Relaxed structures from a DFT study of a neutral P atom on Si's site in clean Si(001)-2×1, with its top layer of As

They can include metastable forms and reference structures, such as a clean host or a free molecule. Learned potentials proposed many of the starting structures, and made any amorphous part.

A slab (As16H32PSi207, net moment 0.6 μB), relaxed in r2SCAN+rVV10 with the first 64 atoms held:
256
Lattice="15.3748 0 0 0 15.3748 0 0 0 32.5" pbc="T T F"
H 1.133 1.922 6
H 2.711 1.922 6
H 4.977 1.922 6
H 6.554 1.922 6
H 8.82 1.922 6
H 10.398 1.922 6
H 12.664 1.922 6
H 14.242 1.922 6
H 1.133 5.766 6
H 2.711 5.766 6
H 4.977 5.766 6
H 6.554 5.766 6
H 8.82 5.766 6
H 10.398 5.766 6
H 12.664 5.766 6
H 14.242 5.766 6
H 1.133 9.609 6
H 2.711 9.609 6
H 4.977 9.609 6
H 6.554 9.609 6
H 8.82 9.609 6
H 10.398 9.609 6
H 12.664 9.609 6
H 14.242 9.609 6
H 1.133 13.453 6
H 2.711 13.453 6
H 4.977 13.453 6
H 6.554 13.453 6
H 8.82 13.453 6
H 10.398 13.453 6
H 12.664 13.453 6
H 14.242 13.453 6
Si 0 1.922 6.968
Si 3.844 1.922 6.968
Si 7.687 1.922 6.968
Si 11.531 1.922 6.968
Si 0 5.766 6.968
Si 3.844 5.766 6.968
Si 7.687 5.766 6.968
Si 11.531 5.766 6.968
Si 0 9.609 6.968
Si 3.844 9.609 6.968
Si 7.687 9.609 6.968
Si 11.531 9.609 6.968
Si 0 13.453 6.968
Si 3.844 13.453 6.968
Si 7.687 13.453 6.968
Si 11.531 13.453 6.968
Si 0 0 8.327
Si 3.844 0 8.327
Si 7.687 0 8.327
Si 11.531 0 8.327
Si 0 3.844 8.327
Si 3.844 3.844 8.327
Si 7.687 3.844 8.327
Si 11.531 3.844 8.327
Si 0 7.687 8.327
Si 3.844 7.687 8.327
Si 7.687 7.687 8.327
Si 11.531 7.687 8.327
Si 0 11.531 8.327
Si 3.844 11.531 8.327
Si 7.687 11.531 8.327
Si 11.531 11.531 8.327
Si 1.923 0.003 9.682
Si 5.765 0.001 9.688
Si 9.61 0 9.679
Si 13.453 0.001 9.689
Si 1.922 3.845 9.681
Si 5.766 3.844 9.687
Si 9.609 3.843 9.679
Si 13.452 3.843 9.688
Si 1.922 7.688 9.681
Si 5.766 7.689 9.687
Si 9.609 7.688 9.679
Si 13.452 7.687 9.688
Si 1.923 11.53 9.682
Si 5.765 11.532 9.688
Si 9.609 11.532 9.68
Si 13.452 11.529 9.69
Si 1.925 1.927 11.041
Si 5.765 1.923 11.049
Si 9.611 1.922 11.034
Si 1.921 5.766 11.036
Si 5.765 5.766 11.047
Si 9.609 5.765 11.032
Si 13.452 5.766 11.05
Si 1.924 9.607 11.04
Si 5.763 9.609 11.049
Si 9.609 9.609 11.034
Si 1.921 13.454 11.034
Si 5.764 13.454 11.049
Si 9.609 13.453 11.034
Si 13.452 13.453 11.049
Si 13.452 1.923 11.051
Si 13.45 9.606 11.053
Si 0.009 1.924 12.402
Si 3.841 1.928 12.409
Si 7.697 1.919 12.397
Si 11.52 1.922 12.404
Si 0.008 5.767 12.401
Si 3.837 5.767 12.401
Si 7.696 5.767 12.397
Si 11.519 5.765 12.401
Si 0.007 9.61 12.402
Si 3.839 9.605 12.409
Si 7.694 9.615 12.397
Si 11.516 9.605 12.407
Si 0.008 13.454 12.399
Si 3.833 13.454 12.399
Si 7.695 13.455 12.397
Si 11.522 13.452 12.398
Si 0.011 0.002 13.759
Si 3.827 0 13.758
Si 7.7 0.001 13.759
Si 0.014 3.846 13.759
Si 7.703 3.843 13.75
Si 11.516 3.85 13.764
Si 3.836 3.857 13.772
Si 0.011 7.688 13.76
Si 3.832 7.677 13.77
Si 7.698 7.691 13.752
Si 11.512 7.677 13.769
Si 0.013 11.532 13.758
Si 3.826 11.534 13.759
Si 7.7 11.534 13.757
Si 11.516 11.532 13.759
Si 11.517 15.372 13.757
Si 1.919 0.001 15.146
Si 13.451 0.001 15.088
Si 1.922 3.846 15.149
Si 5.784 3.843 15.099
Si 9.599 3.834 15.147
Si 13.452 3.844 15.09
Si 1.919 7.69 15.149
Si 5.779 7.695 15.098
Si 13.45 7.689 15.092
Si 1.919 11.535 15.147
Si 5.764 11.538 15.084
Si 9.607 11.536 15.144
Si 13.452 11.533 15.088
Si 5.763 15.373 15.086
Si 9.609 15.371 15.143
Si 9.592 7.694 15.153
Si 5.758 1.917 16.433
Si 13.453 1.921 16.434
Si 5.769 5.77 16.45
Si 13.442 5.767 16.432
Si 5.757 9.618 16.432
Si 13.451 9.612 16.434
Si 5.76 13.456 16.435
Si 13.451 13.455 16.435
Si 1.917 1.924 16.517
Si 9.612 1.917 16.514
Si 1.925 5.768 16.514
Si 9.61 5.758 16.511
Si 1.915 9.614 16.518
Si 9.609 9.617 16.517
Si 1.918 13.454 16.517
Si 9.608 13.453 16.518
Si 3.881 1.924 17.834
Si 7.643 1.932 17.815
Si 11.575 1.924 17.834
Si 15.328 1.922 17.835
P 7.643 5.769 17.835
Si 11.568 5.767 17.849
Si 15.325 5.767 17.838
Si 3.88 9.616 17.835
Si 7.638 9.604 17.818
Si 11.573 9.614 17.835
Si 15.327 9.611 17.835
Si 3.883 13.457 17.833
Si 7.639 13.454 17.83
Si 11.574 13.455 17.833
Si 15.327 13.455 17.835
Si 3.889 5.771 17.852
Si 3.903 0.003 19.192
Si 7.62 0.012 19.194
Si 11.596 0.002 19.193
Si 15.308 0.001 19.194
Si 3.895 3.846 19.195
Si 11.599 3.844 19.198
Si 15.307 3.845 19.193
Si 7.625 3.854 19.186
Si 3.896 7.696 19.196
Si 7.617 7.683 19.192
Si 11.6 7.693 19.194
Si 15.306 7.69 19.194
Si 3.898 11.538 19.195
Si 7.617 11.523 19.195
Si 11.591 11.536 19.195
Si 15.305 11.533 19.194
Si 1.919 0.004 20.421
Si 9.607 0.004 20.414
Si 1.912 3.849 20.425
Si 9.613 3.864 20.414
Si 1.913 7.692 20.426
Si 9.611 7.672 20.411
Si 1.914 11.535 20.422
Si 9.603 11.533 20.416
Si 5.762 0.006 20.673
Si 13.453 0.003 20.679
Si 13.454 3.847 20.683
Si 5.755 3.869 20.667
Si 5.754 7.677 20.672
Si 13.454 7.689 20.682
Si 5.757 11.534 20.675
Si 13.448 11.534 20.679
Si 1.916 1.925 21.725
Si 9.591 1.929 21.71
Si 1.915 5.771 21.728
Si 9.605 5.769 21.734
Si 1.913 9.614 21.727
Si 9.59 9.606 21.709
Si 1.917 13.458 21.725
Si 9.602 13.456 21.719
Si 5.767 1.933 22.072
Si 13.45 1.924 22.089
Si 5.756 5.771 22.096
Si 13.451 5.768 22.092
Si 5.763 9.609 22.077
Si 13.449 9.612 22.088
Si 5.76 13.457 22.083
Si 13.451 13.456 22.088
Si 3.667 1.933 23.242
Si 7.855 1.93 23.243
Si 11.344 1.933 23.235
Si 3.664 9.608 23.245
Si 7.854 9.609 23.244
Si 11.344 9.602 23.235
Si 3.666 13.456 23.246
Si 7.856 13.458 23.242
Si 11.35 13.455 23.24
Si 0.172 1.927 23.253
Si 0.171 5.771 23.256
Si 3.66 5.77 23.254
Si 7.855 5.771 23.254
Si 11.354 5.768 23.254
Si 0.17 9.614 23.255
Si 0.173 13.459 23.253
As 0.651 0.006 24.678
As 3.202 0.009 24.669
As 8.324 0.007 24.667
As 10.872 0.009 24.659
As 0.646 3.849 24.68
As 3.196 3.846 24.678
As 8.327 3.848 24.675
As 10.876 3.844 24.674
As 0.642 7.693 24.682
As 3.192 7.694 24.679
As 8.326 7.692 24.677
As 10.876 7.691 24.674
As 0.649 11.538 24.678
As 3.199 11.532 24.674
As 8.328 11.534 24.666
As 10.875 11.526 24.659

A slab (As16H32PSi207), relaxed in r2SCAN+rVV10 with the first 64 atoms held:
256
Lattice="15.3748 0 0 0 15.3748 0 0 0 32.5" pbc="T T F"
H 1.133 1.922 6
H 2.711 1.922 6
H 4.977 1.922 6
H 6.554 1.922 6
H 8.82 1.922 6
H 10.398 1.922 6
H 12.664 1.922 6
H 14.242 1.922 6
H 1.133 5.766 6
H 2.711 5.766 6
H 4.977 5.766 6
H 6.554 5.766 6
H 8.82 5.766 6
H 10.398 5.766 6
H 12.664 5.766 6
H 14.242 5.766 6
H 1.133 9.609 6
H 2.711 9.609 6
H 4.977 9.609 6
H 6.554 9.609 6
H 8.82 9.609 6
H 10.398 9.609 6
H 12.664 9.609 6
H 14.242 9.609 6
H 1.133 13.453 6
H 2.711 13.453 6
H 4.977 13.453 6
H 6.554 13.453 6
H 8.82 13.453 6
H 10.398 13.453 6
H 12.664 13.453 6
H 14.242 13.453 6
Si 0 1.922 6.968
Si 3.844 1.922 6.968
Si 7.687 1.922 6.968
Si 11.531 1.922 6.968
Si 0 5.766 6.968
Si 3.844 5.766 6.968
Si 7.687 5.766 6.968
Si 11.531 5.766 6.968
Si 0 9.609 6.968
Si 3.844 9.609 6.968
Si 7.687 9.609 6.968
Si 11.531 9.609 6.968
Si 0 13.453 6.968
Si 3.844 13.453 6.968
Si 7.687 13.453 6.968
Si 11.531 13.453 6.968
Si 0 0 8.327
Si 3.844 0 8.327
Si 7.687 0 8.327
Si 11.531 0 8.327
Si 0 3.844 8.327
Si 3.844 3.844 8.327
Si 7.687 3.844 8.327
Si 11.531 3.844 8.327
Si 0 7.687 8.327
Si 3.844 7.687 8.327
Si 7.687 7.687 8.327
Si 11.531 7.687 8.327
Si 0 11.531 8.327
Si 3.844 11.531 8.327
Si 7.687 11.531 8.327
Si 11.531 11.531 8.327
Si 1.922 0 9.679
Si 5.766 0.001 9.687
Si 9.609 -0.001 9.679
Si 13.453 0 9.687
Si 1.922 3.842 9.679
Si 5.772 3.846 9.694
Si 9.603 3.844 9.685
Si 13.454 3.84 9.686
Si 1.922 7.688 9.68
Si 5.765 7.689 9.683
Si 9.61 7.686 9.676
Si 13.453 7.686 9.688
Si 1.921 11.534 9.679
Si 5.771 11.532 9.691
Si 9.603 11.528 9.687
Si 13.453 11.532 9.687
Si 1.922 1.921 11.035
Si 9.612 1.921 11.037
Si 13.454 1.92 11.05
Si 1.919 5.765 11.032
Si 9.619 5.777 11.04
Si 13.458 5.763 11.046
Si 1.918 9.611 11.032
Si 9.615 9.594 11.043
Si 13.456 9.609 11.047
Si 1.921 13.454 11.035
Si 9.611 13.452 11.037
Si 13.454 13.453 11.049
Si 5.765 1.923 11.051
Si 5.759 5.781 11.057
Si 5.755 9.599 11.053
Si 5.764 13.453 11.051
Si 0.009 1.921 12.401
Si 3.835 1.92 12.401
Si 7.697 1.931 12.396
Si 11.525 1.918 12.401
Si 0.011 5.764 12.401
Si 3.828 5.76 12.401
Si 7.7 5.77 12.404
Si 11.53 5.758 12.399
Si 0.007 9.611 12.401
Si 3.828 9.615 12.399
Si 7.689 9.606 12.403
Si 11.53 9.612 12.401
Si 7.697 13.445 12.396
Si 0.009 13.454 12.401
Si 3.833 13.455 12.401
Si 11.524 13.453 12.401
Si 3.838 7.688 13.743
Si 11.512 7.684 13.742
Si 0.014 0 13.76
Si 3.829 0 13.761
Si 7.702 0 13.763
Si 0.016 3.842 13.758
Si 3.829 3.84 13.76
Si 7.705 3.85 13.776
Si 11.522 3.839 13.761
Si 0.014 7.687 13.754
P 7.7 7.688 13.755
Si 0.015 11.533 13.758
Si 3.828 11.534 13.76
Si 7.701 11.526 13.775
Si 11.521 11.533 13.76
Si 11.518 15.373 13.761
Si 1.922 -0.001 15.148
Si 5.764 0.001 15.089
Si 13.453 -0.001 15.09
Si 1.922 3.842 15.149
Si 5.764 3.836 15.091
Si 13.458 3.84 15.09
Si 5.774 7.692 15.086
Si 9.605 7.679 15.144
Si 13.445 7.687 15.092
Si 1.921 11.533 15.148
Si 5.762 11.539 15.093
Si 9.614 11.537 15.15
Si 13.456 11.531 15.09
Si 9.611 15.372 15.148
Si 9.616 3.835 15.151
Si 1.931 7.687 15.15
Si 5.769 1.918 16.44
Si 13.455 1.92 16.437
Si 5.787 5.76 16.429
Si 13.455 5.764 16.434
Si 5.782 9.618 16.432
Si 13.453 9.609 16.433
Si 5.766 13.458 16.441
Si 13.454 13.452 16.438
Si 1.924 1.92 16.52
Si 9.612 1.916 16.524
Si 1.925 5.765 16.516
Si 9.597 5.755 16.516
Si 1.923 9.609 16.516
Si 9.591 9.612 16.51
Si 1.923 13.454 16.52
Si 9.609 13.455 16.523
Si 3.889 1.922 17.837
Si 7.646 1.919 17.839
Si 11.578 1.92 17.837
Si 15.333 1.92 17.836
Si 3.895 5.777 17.824
Si 7.647 5.761 17.847
Si 11.574 5.773 17.827
Si 15.333 5.765 17.835
Si 3.891 9.601 17.827
Si 7.644 9.61 17.846
Si 11.57 9.598 17.823
Si 15.332 9.606 17.834
Si 3.887 13.455 17.838
Si 7.644 13.452 17.84
Si 11.576 13.452 17.837
Si 15.332 13.451 17.837
Si 3.911 0.001 19.197
Si 11.598 -0.001 19.197
Si 3.916 3.849 19.188
Si 7.626 3.837 19.202
Si 11.591 3.846 19.19
Si 15.313 3.843 19.193
Si 3.914 7.688 19.195
Si 7.627 7.685 19.202
Si 11.595 7.687 19.194
Si 15.315 7.686 19.195
Si 3.913 11.528 19.189
Si 7.622 11.533 19.201
Si 11.586 11.525 19.188
Si 15.311 11.527 19.193
Si 7.627 15.373 19.201
Si 15.315 15.373 19.196
Si 1.926 0 20.423
Si 1.927 3.848 20.416
Si 9.612 3.842 20.427
Si 1.927 7.687 20.421
Si 9.614 7.686 20.427
Si 1.924 11.526 20.418
Si 9.608 11.529 20.427
Si 9.614 15.373 20.426
Si 5.769 0 20.683
Si 5.766 3.843 20.683
Si 13.452 3.845 20.675
Si 5.769 7.687 20.685
Si 13.456 7.686 20.678
Si 5.764 11.529 20.683
Si 13.449 11.524 20.673
Si 13.457 15.373 20.68
Si 1.927 1.925 21.722
Si 9.613 1.92 21.73
Si 1.926 5.765 21.725
Si 9.612 5.764 21.73
Si 1.925 9.608 21.726
Si 9.61 9.607 21.73
Si 1.927 13.449 21.722
Si 9.611 13.452 21.729
Si 5.768 1.921 22.093
Si 13.454 1.923 22.086
Si 5.769 5.764 22.094
Si 13.455 5.764 22.088
Si 5.767 9.608 22.094
Si 13.453 9.607 22.088
Si 13.453 13.448 22.084
Si 5.767 13.452 22.092
Si 0.177 1.925 23.245
Si 0.178 5.765 23.248
Si 0.177 9.608 23.249
Si 0.177 13.448 23.245
Si 3.669 1.921 23.252
Si 7.866 1.922 23.254
Si 11.36 1.92 23.253
Si 3.67 5.765 23.253
Si 7.866 5.765 23.256
Si 11.36 5.764 23.253
Si 3.669 9.607 23.254
Si 7.864 9.608 23.256
Si 11.358 9.606 23.253
Si 11.359 13.449 23.251
Si 3.669 13.451 23.251
Si 7.865 13.452 23.254
As 0.644 -0.001 24.67
As 8.338 -0.001 24.681
As 0.648 3.844 24.676
As 3.197 3.843 24.679
As 8.34 3.843 24.681
As 10.89 3.842 24.68
As 0.647 7.686 24.677
As 3.196 7.685 24.679
As 8.337 7.686 24.683
As 10.887 7.685 24.679
As 0.648 11.53 24.675
As 3.197 11.53 24.68
As 8.339 11.531 24.68
As 10.888 11.529 24.68
As 3.193 15.373 24.675
As 10.888 15.371 24.678
